Relaxed structures from a DFT study of interstitial H in amorphous In-Ga-Zn oxide (In:Ga:Zn = 5:1:3)

They can include metastable forms and reference structures, such as a clean host or a free molecule. Learned potentials proposed many of the starting structures, and made any amorphous part.

A periodic cell (Ga8HIn40O96Zn24, charge +1), relaxed in r2SCAN:
169
Lattice="12.8931 0 0 0 12.8931 0 0 0 12.8931" pbc="T T T"
O 7.632 3.106 0.133
O 4.142 10.028 0.16
O 7.282 10.718 0.244
Zn 9.238 1.941 0.357
O 5.839 7.901 0.392
O 12.062 8.344 0.461
In 1.467 4.734 0.672
In 6.213 1.664 0.864
O 4.268 2.643 0.931
O 12.4 2.918 1.024
O 3.303 5.844 0.971
O 9.043 8.491 1.01
In 3.81 7.89 1.18
O 8.235 0.649 1.413
Zn 0.62 7.646 1.409
O 9.588 5.62 1.542
O 12.722 5.775 1.611
Zn 1.008 11.75 1.582
O 6.163 5.37 1.663
Zn 7.128 8.891 1.674
In 10.911 9.677 1.708
Zn 4.455 11.199 1.692
O 5.428 12.867 1.803
In 7.971 4.253 1.895
O 1.259 0.735 2.036
Zn 2.837 1.829 2.021
O 9.658 2.893 2.069
In 7.345 11.764 2.086
In 4.342 4.394 2.191
In 11.215 4.34 2.274
Ga 12.577 1.637 2.378
O 2.28 3.702 2.355
Ga 9.354 7.198 2.362
O 2.043 8.086 2.521
O 5.963 10.211 2.598
O 12.589 10.691 2.579
O 2.705 11.179 2.573
O 11.263 0.423 2.778
O 9.233 10.694 2.781
O 6.435 2.734 2.896
O 4.662 7.857 3.119
O 7.828 7.799 3.241
In 9.257 1.184 3.338
O 10.691 8.081 3.277
H 9.551 11.332 3.438
In 6.202 6.517 3.549
Zn 5.663 0.907 3.737
O 12.467 2.942 3.705
In 1.464 9.79 3.727
O 3.751 1.437 3.751
Zn 1.196 4.071 3.863
O 7.76 5.07 3.893
O 7.361 0.003 3.953
O 10.862 5.272 4.142
O 4.486 5.305 4.166
In 2.913 7.016 4.247
In 2.899 12.452 4.255
In 11.77 11.935 4.38
In 12.174 6.804 4.51
Zn 9.334 9.118 4.523
In 5.178 9.578 4.462
O 1.18 5.826 4.585
O 0.295 8.554 4.812
In 7.085 3.276 4.888
O 1.032 11.587 4.894
O 9.083 2.563 4.977
O 3.121 9.09 4.96
O 9.765 12.785 4.999
O 4.606 11.521 5.058
O 7.401 9.949 5.194
O 10.78 10.257 5.247
Zn 8.452 5.936 5.446
Zn 10.39 3.972 5.457
O 1.704 3.246 5.606
Zn 0.01 2.36 5.65
In 3.623 2.353 5.72
O 5.923 7.679 5.66
In 7.954 11.877 5.713
O 5.76 1.916 5.809
O 12.216 0.569 5.9
O 8.834 7.74 6.051
O 2.873 0.463 6.202
O 6.836 4.813 6.363
O 3.094 6.683 6.395
In 5.018 5.894 6.503
Ga 7.268 8.665 6.521
In 12.155 9.255 6.476
Zn 1.992 5.008 6.568
O 11.801 7.065 6.612
In 10.218 1.144 6.693
O 11.456 3.002 6.816
Zn 2.881 8.623 6.849
O 3.908 4.015 6.944
O 9.514 5.065 6.853
In 0.98 12.545 6.9
In 4.243 11.834 7.161
O 6.442 12.121 7.197
O 12.508 11.06 7.612
O 9.102 11.885 7.556
O 8.524 2.032 7.705
O 1.122 8.674 7.684
O 4.321 9.705 7.672
In 6.458 1.311 7.8
In 9.959 7.047 7.762
In 7.981 4.286 8.087
Zn 11.859 4.242 8.198
O 0.852 5.094 8.184
O 7.366 9.249 8.238
O 2.325 11.609 8.227
O 1.091 1.258 8.341
O 10.885 8.89 8.351
In 0.048 7.034 8.472
O 4.581 0.615 8.56
O 5.212 5.753 8.611
In 10.649 10.973 8.604
Ga 4.609 4.005 8.66
O 10.932 0.733 8.87
O 6.249 3.194 8.939
In 7.486 11.289 8.947
O 8.355 6.329 9.021
Zn 2.836 1.182 9.118
O 11.21 5.83 9.096
In 1.041 10.213 9.136
Ga 12.553 1.44 9.378
Ga 4.432 9.683 9.471
O 3.253 3.25 9.648
Zn 7.244 7.828 9.613
O 7.252 0.406 9.682
In 9.079 1.403 9.751
O 12.501 3.226 9.9
O 8.739 3.548 10.033
In 1.496 4.436 10.15
O 2.62 6.291 10.179
O 5.605 11.009 10.226
Zn 4.528 6.391 10.293
O 0.339 8.23 10.27
O 5.272 8.216 10.303
O 12.16 10.789 10.318
O 9.383 11.509 10.32
O 2.783 9.835 10.365
Zn 5.298 0.223 10.453
In 9.685 5.436 10.619
O 3.252 0.759 11.054
In 6.892 3.681 11.125
O 7.867 8.934 11.126
O 12.772 0.781 11.199
Ga 1.553 7.253 11.278
In 11.582 9.015 11.387
O 5.102 4.775 11.467
O 10.422 7.287 11.475
In 11.129 12.296 11.453
O 5.74 1.817 11.609
Zn 1.643 0.117 11.679
O 10.183 1.35 11.683
In 3.82 2.791 11.726
O 0.557 5.798 11.846
O 7.792 5.802 11.76
In 11.931 2.812 11.916
In 5.968 9.579 11.927
O 1.784 3.357 12.002
Zn 8.781 10.497 11.957
O 10.8 4.506 12.131
Ga 2.532 10.043 12.169
Zn 8.628 7.519 12.283
O 1.363 11.368 12.601
Zn 6.072 6.039 12.717
Zn 11.634 6.213 12.724
O 2.095 8.288 12.69
O 10.636 10.658 12.673

A periodic cell (Ga8HIn40O96Zn24, charge +1), relaxed in HSE06:
169
Lattice="12.8931 0 0 0 12.8931 0 0 0 12.8931" pbc="T T T"
O 7.629 3.102 0.151
O 4.147 10.031 0.16
O 7.281 10.693 0.272
Zn 9.224 1.918 0.376
O 5.826 7.897 0.398
O 12.079 8.368 0.476
In 1.468 4.739 0.646
In 6.215 1.672 0.882
O 4.286 2.657 0.947
O 12.333 2.897 0.982
O 3.276 5.873 0.962
O 9.062 8.483 1.017
In 3.803 7.907 1.178
O 8.239 0.633 1.438
Zn 0.628 7.622 1.404
O 9.568 5.599 1.578
O 12.717 5.754 1.561
Zn 1.015 11.746 1.593
O 6.158 5.335 1.661
Zn 7.127 8.898 1.674
In 10.92 9.675 1.719
Zn 4.455 11.203 1.699
O 5.445 12.871 1.804
O 1.236 0.759 1.92
In 7.97 4.226 1.929
Zn 2.835 1.831 2.039
O 9.657 2.881 2.084
In 7.342 11.762 2.102
In 4.303 4.432 2.152
Ga 12.561 1.629 2.336
O 2.271 3.711 2.326
In 11.212 4.332 2.261
Ga 9.345 7.194 2.367
O 2.04 8.109 2.516
O 5.957 10.219 2.62
O 12.586 10.697 2.59
O 2.708 11.196 2.6
O 11.258 0.43 2.818
O 9.242 10.693 2.771
O 6.501 2.693 2.918
O 4.655 7.86 3.111
O 7.8 7.774 3.216
O 10.673 8.078 3.289
In 9.247 1.184 3.361
H 9.572 11.332 3.414
In 6.179 6.505 3.512
Zn 5.683 0.915 3.738
O 12.5 2.931 3.661
In 1.454 9.795 3.732
O 3.743 1.406 3.762
Zn 1.204 4.089 3.847
O 7.726 5.07 3.908
O 7.377 12.873 3.969
O 4.465 5.317 4.122
O 10.924 5.257 4.122
In 2.911 7.026 4.235
In 2.923 12.424 4.298
In 11.774 11.956 4.403
O 1.183 5.852 4.543
In 12.179 6.81 4.52
Zn 9.349 9.132 4.535
In 5.173 9.564 4.463
O 0.272 8.57 4.806
In 7.085 3.276 4.904
O 1.035 11.597 4.895
O 9.076 2.585 4.971
O 3.111 9.081 4.952
O 4.597 11.48 5.101
O 9.766 12.826 5.057
O 7.423 9.958 5.202
O 10.794 10.281 5.244
Zn 10.368 4.008 5.449
Zn 8.365 5.958 5.476
Zn 0.004 2.374 5.602
O 1.712 3.258 5.59
In 3.616 2.344 5.716
O 5.923 7.686 5.663
In 7.974 11.876 5.735
O 5.753 1.926 5.814
O 12.238 0.582 5.912
O 8.821 7.747 6.059
O 2.88 0.464 6.218
O 6.807 4.808 6.374
O 3.098 6.678 6.375
In 5.011 5.906 6.503
Ga 7.264 8.681 6.523
In 12.151 9.261 6.474
Zn 2.007 5.002 6.578
O 11.801 7.061 6.603
In 10.241 1.202 6.695
O 11.466 3.036 6.787
O 9.469 5.069 6.84
Zn 2.874 8.624 6.847
O 3.91 4.008 6.931
In 0.979 12.538 6.908
In 4.242 11.82 7.184
O 6.444 12.134 7.196
O 12.493 11.056 7.622
O 9.083 11.806 7.584
O 8.517 2.027 7.698
In 9.958 7.029 7.736
O 1.107 8.663 7.684
O 4.317 9.697 7.693
In 6.451 1.304 7.8
In 7.965 4.284 8.09
Zn 11.899 4.233 8.206
O 0.865 5.116 8.203
O 7.341 9.254 8.24
O 2.313 11.557 8.179
O 10.884 8.867 8.315
O 1.098 1.209 8.378
In 0.021 7.041 8.471
O 4.583 0.595 8.575
Ga 4.617 3.997 8.642
O 5.204 5.744 8.597
In 10.637 10.926 8.611
O 10.916 0.79 8.851
O 6.249 3.184 8.926
In 7.475 11.288 8.943
O 8.359 6.333 9.01
Zn 2.852 1.209 9.145
O 11.197 5.823 9.071
In 1.035 10.202 9.125
Ga 12.554 1.429 9.388
Ga 4.435 9.675 9.487
O 3.269 3.259 9.646
Zn 7.257 7.844 9.617
O 7.262 0.401 9.675
In 9.069 1.411 9.736
O 12.53 3.216 9.911
O 8.718 3.552 10.027
In 1.519 4.445 10.159
O 2.639 6.286 10.191
O 5.614 10.997 10.24
Zn 4.543 6.381 10.286
O 0.339 8.222 10.266
O 5.273 8.215 10.321
O 12.158 10.767 10.318
O 9.399 11.496 10.328
O 2.779 9.847 10.36
Zn 5.307 0.225 10.462
In 9.672 5.458 10.594
O 3.238 0.783 11.079
In 6.904 3.675 11.143
O 7.868 8.935 11.141
O 12.739 0.77 11.202
Ga 1.57 7.262 11.265
In 11.616 9.02 11.421
In 11.114 12.282 11.44
O 5.133 4.771 11.47
O 10.45 7.299 11.463
O 5.75 1.817 11.624
Zn 1.625 0.151 11.727
O 10.155 1.34 11.674
In 3.845 2.795 11.734
O 7.811 5.815 11.749
O 0.576 5.803 11.822
In 11.857 2.803 11.887
In 5.974 9.569 11.936
O 1.84 3.389 11.999
Zn 8.784 10.493 11.978
O 10.784 4.52 12.08
Ga 2.542 10.051 12.163
Zn 8.662 7.527 12.282
O 1.388 11.374 12.61
Zn 6.11 6.039 12.727
Zn 11.654 6.196 12.68
O 2.107 8.295 12.674
O 10.647 10.661 12.679

A periodic cell (Ga8HIn40O96Zn24, charge +1), relaxed in r2SCAN:
169
Lattice="12.8931 0 0 0 12.8931 0 0 0 12.8931" pbc="T T T"
O 7.659 3.105 0.134
O 4.154 10.011 0.15
O 7.267 10.802 0.16
Zn 9.285 1.958 0.378
O 5.866 7.897 0.351
O 12.023 8.374 0.41
In 1.469 4.759 0.659
In 6.264 1.625 0.857
O 4.293 2.625 0.93
O 3.332 5.834 0.91
O 12.44 2.927 1.03
O 8.984 8.441 0.967
In 3.824 7.881 1.14
O 8.279 0.638 1.398
Zn 0.579 7.704 1.373
O 9.594 5.603 1.554
O 12.724 5.794 1.605
Zn 1.017 11.787 1.566
O 6.178 5.365 1.657
Zn 7.139 8.85 1.679
In 10.84 9.727 1.673
Zn 4.533 11.206 1.663
O 5.515 12.838 1.811
In 7.978 4.232 1.916
Zn 2.856 1.844 2.03
O 1.276 0.743 2.136
O 9.678 2.89 2.105
In 7.534 11.682 2.109
In 4.355 4.395 2.165
O 2.288 3.723 2.339
In 11.223 4.354 2.272
Ga 9.361 7.198 2.347
Ga 12.587 1.665 2.403
O 2.052 8.055 2.463
O 12.61 10.69 2.525
O 2.739 11.194 2.52
O 6.021 10.2 2.567
O 11.258 0.457 2.76
O 9.326 10.695 2.81
O 6.48 2.716 2.891
O 4.668 7.851 3.078
O 10.716 8.079 3.241
O 7.845 7.778 3.253
In 9.255 1.148 3.352
In 6.205 6.514 3.548
In 1.508 9.792 3.624
Zn 5.685 0.84 3.698
O 3.785 1.415 3.734
O 12.461 2.987 3.711
Zn 1.201 4.107 3.842
O 7.756 5.062 3.91
O 7.405 12.892 3.956
O 4.471 5.3 4.143
O 10.851 5.314 4.154
In 2.896 7.012 4.226
In 2.852 12.452 4.221
Zn 9.325 9.335 4.335
In 11.643 11.906 4.284
In 5.195 9.584 4.415
In 12.125 6.854 4.503
O 1.139 5.834 4.622
O 0.408 8.488 4.721
In 7.096 3.262 4.884
O 3.142 9.079 4.912
O 1 11.483 4.91
O 9.111 2.577 4.99
O 4.571 11.516 5.008
O 9.781 12.835 5.114
O 7.391 9.935 5.176
O 10.826 10.245 5.274
Zn 10.422 3.982 5.428
Zn 8.478 5.931 5.45
Zn 0.078 2.346 5.625
O 1.757 3.241 5.555
O 5.934 7.638 5.611
In 3.661 2.334 5.69
In 7.998 11.854 5.697
O 12.255 0.57 5.834
O 5.781 1.905 5.809
O 8.868 7.713 6.095
O 2.839 0.461 6.158
In 12.396 9.398 6.301
O 6.871 4.785 6.389
O 3.116 6.676 6.378
Zn 2.038 4.982 6.53
In 5.046 5.878 6.491
Ga 7.293 8.616 6.466
In 10.266 1.269 6.655
O 11.753 7.383 6.725
O 11.529 3.038 6.781
Zn 2.938 8.621 6.806
O 3.938 4.001 6.928
O 9.565 5.041 6.866
In 0.953 12.537 6.868
In 4.208 11.832 7.111
O 6.402 12.11 7.117
O 1.173 8.705 7.649
O 8.99 11.627 7.614
O 8.549 1.962 7.746
O 4.316 9.713 7.667
O 12.461 10.998 7.654
In 6.463 1.283 7.783
In 9.944 7.015 7.794
In 8.036 4.204 8.088
O 0.878 5.065 8.134
Zn 11.862 4.25 8.2
O 7.24 9.128 8.209
O 2.287 11.583 8.167
O 1.1 1.253 8.317
In 0.17 7.007 8.412
O 4.56 0.608 8.509
Ga 4.641 4 8.644
O 5.207 5.763 8.613
In 10.668 11.182 8.691
O 10.97 0.711 8.774
In 7.314 11.185 8.845
O 6.264 3.171 8.934
O 8.363 6.275 9.033
Zn 2.851 1.244 9.079
O 11.258 5.865 9.077
O 10.303 8.989 9.101
In 1.051 10.218 9.156
Ga 12.566 1.442 9.358
H 9.415 8.991 9.511
Ga 4.408 9.637 9.465
O 7.191 0.317 9.637
O 3.266 3.27 9.633
Zn 7.142 7.714 9.59
In 9.082 1.221 9.808
O 12.51 3.229 9.88
O 8.77 3.474 10.043
In 1.503 4.44 10.14
O 2.568 6.334 10.12
O 0.292 8.234 10.197
O 5.561 10.971 10.201
Zn 4.482 6.354 10.301
O 5.25 8.18 10.323
O 12.205 10.831 10.337
Zn 5.287 0.232 10.429
O 2.774 9.832 10.367
O 9.487 11.859 10.41
In 9.693 5.39 10.63
O 3.297 0.783 11.012
O 7.931 9.021 10.982
In 6.918 3.661 11.119
O 12.835 0.804 11.177
Ga 1.503 7.28 11.252
In 11.491 8.998 11.3
O 5.102 4.755 11.453
O 10.397 7.226 11.488
Zn 1.703 0.123 11.629
O 5.768 1.814 11.604
In 11.252 12.321 11.587
O 10.273 1.387 11.725
In 3.851 2.809 11.728
O 7.766 5.818 11.705
O 0.549 5.805 11.826
In 11.97 2.827 11.917
In 6.003 9.581 11.906
Zn 8.744 10.684 11.87
O 1.802 3.373 11.989
O 10.819 4.499 12.145
Zn 8.595 7.562 12.204
Ga 2.538 10.055 12.176
O 10.597 10.638 12.617
O 1.389 11.411 12.588
Zn 6.083 6.019 12.712
Zn 11.617 6.229 12.741
O 2.074 8.301 12.658

A periodic cell (Ga8HIn40O96Zn24, charge +1), relaxed in HSE06:
169
Lattice="12.8931 0 0 0 12.8931 0 0 0 12.8931" pbc="T T T"
O 4.158 10.011 0.148
O 7.655 3.108 0.155
O 7.273 10.768 0.184
Zn 9.27 1.943 0.395
O 5.855 7.897 0.357
O 12.036 8.401 0.421
In 1.464 4.76 0.636
In 6.266 1.636 0.871
O 4.314 2.646 0.946
O 3.304 5.864 0.901
O 12.38 2.931 0.984
O 9.005 8.433 0.975
In 3.818 7.897 1.139
O 8.277 0.628 1.417
Zn 0.586 7.684 1.366
O 9.58 5.586 1.595
O 12.719 5.781 1.563
Zn 1.027 11.782 1.575
O 6.174 5.334 1.661
Zn 7.146 8.862 1.677
In 10.847 9.731 1.679
Zn 4.536 11.207 1.666
O 5.525 12.845 1.805
In 7.979 4.213 1.949
O 1.252 0.777 1.978
Zn 2.858 1.849 2.042
O 9.68 2.884 2.118
In 4.315 4.438 2.127
In 7.531 11.684 2.12
Ga 12.577 1.667 2.345
O 2.279 3.733 2.313
In 11.222 4.352 2.272
Ga 9.353 7.197 2.356
O 2.049 8.078 2.462
O 12.61 10.699 2.537
O 2.745 11.208 2.548
O 6.018 10.21 2.587
O 11.26 0.471 2.788
O 9.319 10.686 2.784
O 6.539 2.676 2.916
O 4.663 7.854 3.07
O 7.815 7.753 3.227
O 10.699 8.077 3.257
In 9.25 1.15 3.366
In 6.185 6.502 3.521
In 1.496 9.798 3.63
Zn 5.708 0.862 3.682
O 3.773 1.382 3.743
O 12.495 2.976 3.663
Zn 1.21 4.122 3.833
O 7.725 5.057 3.929
O 7.416 12.876 3.965
O 4.448 5.316 4.1
O 10.916 5.292 4.152
In 2.895 7.021 4.216
Zn 9.342 9.37 4.327
In 11.66 11.933 4.3
In 2.899 12.413 4.268
In 5.191 9.562 4.413
In 12.125 6.863 4.515
O 1.143 5.857 4.596
O 0.379 8.51 4.719
In 7.096 3.256 4.902
O 3.131 9.069 4.905
O 1.019 11.505 4.903
O 9.101 2.582 4.992
O 4.575 11.464 5.061
O 9.781 12.855 5.138
O 7.426 9.945 5.181
O 10.846 10.275 5.267
Zn 10.392 4.003 5.432
O 1.756 3.243 5.545
Zn 8.393 5.939 5.49
Zn 0.056 2.357 5.577
O 5.935 7.647 5.611
In 3.651 2.324 5.687
In 8.005 11.862 5.71
O 12.268 0.572 5.849
O 5.772 1.916 5.819
O 8.846 7.703 6.116
O 2.858 0.457 6.178
In 12.381 9.398 6.307
O 6.842 4.777 6.402
O 3.122 6.673 6.36
Zn 2.044 4.98 6.53
In 5.038 5.89 6.494
Ga 7.293 8.634 6.466
In 10.273 1.287 6.662
O 11.742 7.388 6.723
O 11.524 3.05 6.766
Zn 2.925 8.622 6.804
O 3.937 3.996 6.911
O 9.522 5.037 6.864
In 0.958 12.536 6.869
In 4.208 11.816 7.14
O 6.406 12.123 7.119
O 8.983 11.609 7.625
O 8.544 1.955 7.747
O 1.151 8.69 7.651
O 4.306 9.703 7.689
O 12.448 10.991 7.657
In 6.453 1.278 7.787
In 9.935 7.001 7.779
In 8.019 4.196 8.095
O 2.274 11.536 8.126
Zn 11.897 4.233 8.209
O 0.887 5.086 8.152
O 7.219 9.148 8.204
O 1.109 1.203 8.356
In 0.139 7.009 8.418
O 4.565 0.583 8.532
Ga 4.644 3.992 8.623
O 5.196 5.752 8.599
In 10.656 11.153 8.687
O 10.964 0.731 8.778
In 7.302 11.192 8.835
O 6.26 3.16 8.921
O 8.36 6.279 9.028
Zn 2.866 1.257 9.111
O 11.244 5.856 9.051
O 10.299 8.976 9.057
In 1.047 10.205 9.144
Ga 12.57 1.425 9.372
H 9.435 8.976 9.503
Ga 4.413 9.628 9.48
O 7.199 0.312 9.634
O 3.281 3.274 9.63
Zn 7.156 7.741 9.588
In 9.076 1.215 9.792
O 12.537 3.214 9.888
O 8.748 3.48 10.039
In 1.527 4.443 10.147
O 2.59 6.32 10.14
O 0.3 8.222 10.197
O 5.573 10.958 10.212
Zn 4.501 6.342 10.297
O 5.256 8.178 10.334
O 12.204 10.81 10.332
Zn 5.294 0.235 10.443
O 2.771 9.84 10.36
O 9.496 11.845 10.403
In 9.673 5.417 10.606
O 3.288 0.805 11.044
O 7.933 9.019 10.993
In 6.931 3.655 11.136
O 12.806 0.799 11.191
Ga 1.522 7.278 11.245
In 11.528 9.005 11.327
O 5.136 4.75 11.459
O 10.423 7.247 11.467
O 5.781 1.817 11.618
In 11.239 12.313 11.562
Zn 1.69 0.162 11.69
O 10.239 1.378 11.713
In 3.878 2.818 11.736
O 7.787 5.831 11.705
O 0.561 5.806 11.807
In 11.891 2.827 11.888
In 6.009 9.571 11.912
Zn 8.753 10.669 11.884
O 1.861 3.405 11.986
O 10.797 4.52 12.091
Zn 8.628 7.572 12.206
Ga 2.547 10.058 12.168
O 2.083 8.305 12.646
O 10.612 10.648 12.618
O 1.414 11.411 12.593
Zn 6.122 6.021 12.727
Zn 11.633 6.216 12.701

A periodic cell (Ga8HIn40O96Zn24, charge -1), relaxed in r2SCAN:
169
Lattice="12.8931 0 0 0 12.8931 0 0 0 12.8931" pbc="T T T"
O 7.604 3.085 0.139
O 4.141 9.998 0.177
Zn 9.193 1.911 0.3
O 7.272 10.69 0.264
O 5.819 7.84 0.395
O 12.016 8.398 0.488
In 1.416 4.69 0.641
In 6.248 1.598 0.899
O 4.324 2.619 0.923
O 12.444 3.023 0.952
O 3.233 5.849 0.958
O 9.021 8.418 1.011
In 3.793 7.882 1.169
O 8.261 0.578 1.376
Zn 0.596 7.686 1.383
O 1.263 0.765 1.495
O 12.705 5.811 1.534
O 9.529 5.589 1.565
Zn 0.966 11.677 1.593
O 6.149 5.29 1.661
Zn 7.138 8.848 1.68
In 10.812 9.745 1.714
Zn 4.494 11.186 1.7
O 5.479 12.823 1.863
Zn 2.869 1.78 1.975
O 9.714 2.848 1.958
In 7.965 4.16 1.968
In 4.282 4.402 2.129
Ga 12.635 1.648 2.205
In 11.206 4.345 2.199
In 7.48 11.663 2.181
O 2.268 3.647 2.305
Ga 9.35 7.173 2.406
O 2.019 8.126 2.507
O 5.971 10.168 2.61
O 12.577 10.674 2.616
O 2.709 11.216 2.573
O 11.366 0.424 2.69
O 9.286 10.685 2.837
O 6.593 2.639 2.95
O 4.649 7.818 3.109
In 9.315 1.125 3.228
O 7.771 7.715 3.23
O 10.676 8.099 3.297
In 6.166 6.425 3.529
O 12.568 2.889 3.587
O 3.683 1.385 3.705
In 1.456 9.817 3.735
Zn 5.682 0.917 3.757
Zn 1.207 4.107 3.812
O 7.74 4.996 3.937
O 7.392 0.009 3.98
O 10.948 5.325 4.019
O 4.404 5.286 4.115
In 2.895 7.021 4.217
In 2.955 12.399 4.308
Zn 9.346 9.365 4.397
In 11.677 11.939 4.356
O 1.161 5.855 4.512
In 12.177 6.879 4.471
In 5.206 9.53 4.464
O 9.324 2.657 4.743
O 0.327 8.585 4.858
O 3.124 9.092 4.949
O 1.038 11.628 4.888
In 7.238 3.154 5.045
O 9.796 12.891 4.992
O 4.639 11.467 5.089
O 7.43 9.986 5.195
Zn 10.436 4.169 5.397
Zn 8.326 6.007 5.449
O 10.797 10.306 5.353
Zn 0.022 2.336 5.514
O 1.706 3.269 5.556
O 5.636 1.88 5.713
In 3.585 2.363 5.686
O 5.91 7.721 5.677
In 8.041 11.904 5.715
O 12.203 0.598 5.909
O 8.844 7.765 6.037
O 2.902 0.444 6.234
O 6.76 4.879 6.329
O 3.056 6.683 6.372
In 10.116 1.454 6.472
In 4.978 5.927 6.518
Ga 7.306 8.693 6.505
In 12.164 9.255 6.515
O 11.562 3.172 6.636
Zn 1.993 4.982 6.581
O 11.828 7.045 6.597
O 9.447 5.093 6.799
Zn 2.866 8.621 6.833
O 3.876 4.027 6.945
In 0.965 12.574 6.897
O 8.071 2.324 7.024
In 4.297 11.813 7.172
O 6.472 12.122 7.189
O 12.59 11.041 7.636
O 9.151 11.984 7.567
In 9.967 7.04 7.714
O 1.144 8.658 7.719
O 4.288 9.706 7.694
In 6.38 1.327 7.763
In 7.884 4.321 8.045
Zn 11.917 4.173 8.199
O 0.881 5.079 8.211
O 7.349 9.269 8.229
H 10.186 2.04 8.266
O 10.891 8.897 8.332
O 2.354 11.678 8.322
O 1.131 1.213 8.408
In 0.041 7.007 8.479
O 4.611 0.526 8.649
O 5.198 5.755 8.615
In 10.702 11.024 8.604
Ga 4.564 4.008 8.667
In 7.551 11.313 8.931
O 6.192 3.192 8.957
O 11.199 5.779 9.047
O 8.348 6.344 8.984
In 1.067 10.201 9.171
Zn 2.77 0.653 9.277
O 11.191 0.231 9.396
Ga 4.462 9.682 9.489
O 7.385 0.507 9.566
Ga 12.685 1.295 9.562
Zn 7.268 7.851 9.603
In 9.265 1.34 9.687
O 3.27 3.252 9.686
O 12.498 3.135 9.877
O 8.712 3.511 9.929
In 1.529 4.378 10.159
O 2.665 6.251 10.214
O 5.657 11.008 10.241
Zn 4.57 6.359 10.332
O 0.34 8.163 10.274
O 5.282 8.208 10.308
O 9.303 11.353 10.283
O 2.812 9.815 10.377
O 12.217 10.696 10.357
Zn 5.403 0.178 10.477
In 9.659 5.414 10.548
In 6.91 3.604 11.097
O 3.213 0.686 11.198
O 7.862 8.856 11.169
Ga 1.569 7.21 11.274
O 12.838 0.851 11.445
O 10.437 7.254 11.446
In 11.583 8.994 11.404
In 11.207 12.278 11.427
O 5.143 4.733 11.486
O 5.784 1.724 11.62
O 10.166 1.341 11.676
In 3.859 2.728 11.693
O 7.806 5.753 11.717
O 0.548 5.741 11.789
In 11.847 2.808 11.885
O 1.84 3.319 12.014
In 5.981 9.536 11.952
Zn 8.76 10.471 11.957
O 10.749 4.51 12.086
Zn 1.662 0.372 12.242
Ga 2.527 10.053 12.175
Zn 8.649 7.442 12.3
O 10.614 10.685 12.648
O 1.364 11.348 12.626
Zn 6.128 5.984 12.723
Zn 11.637 6.195 12.667
O 2.075 8.278 12.677
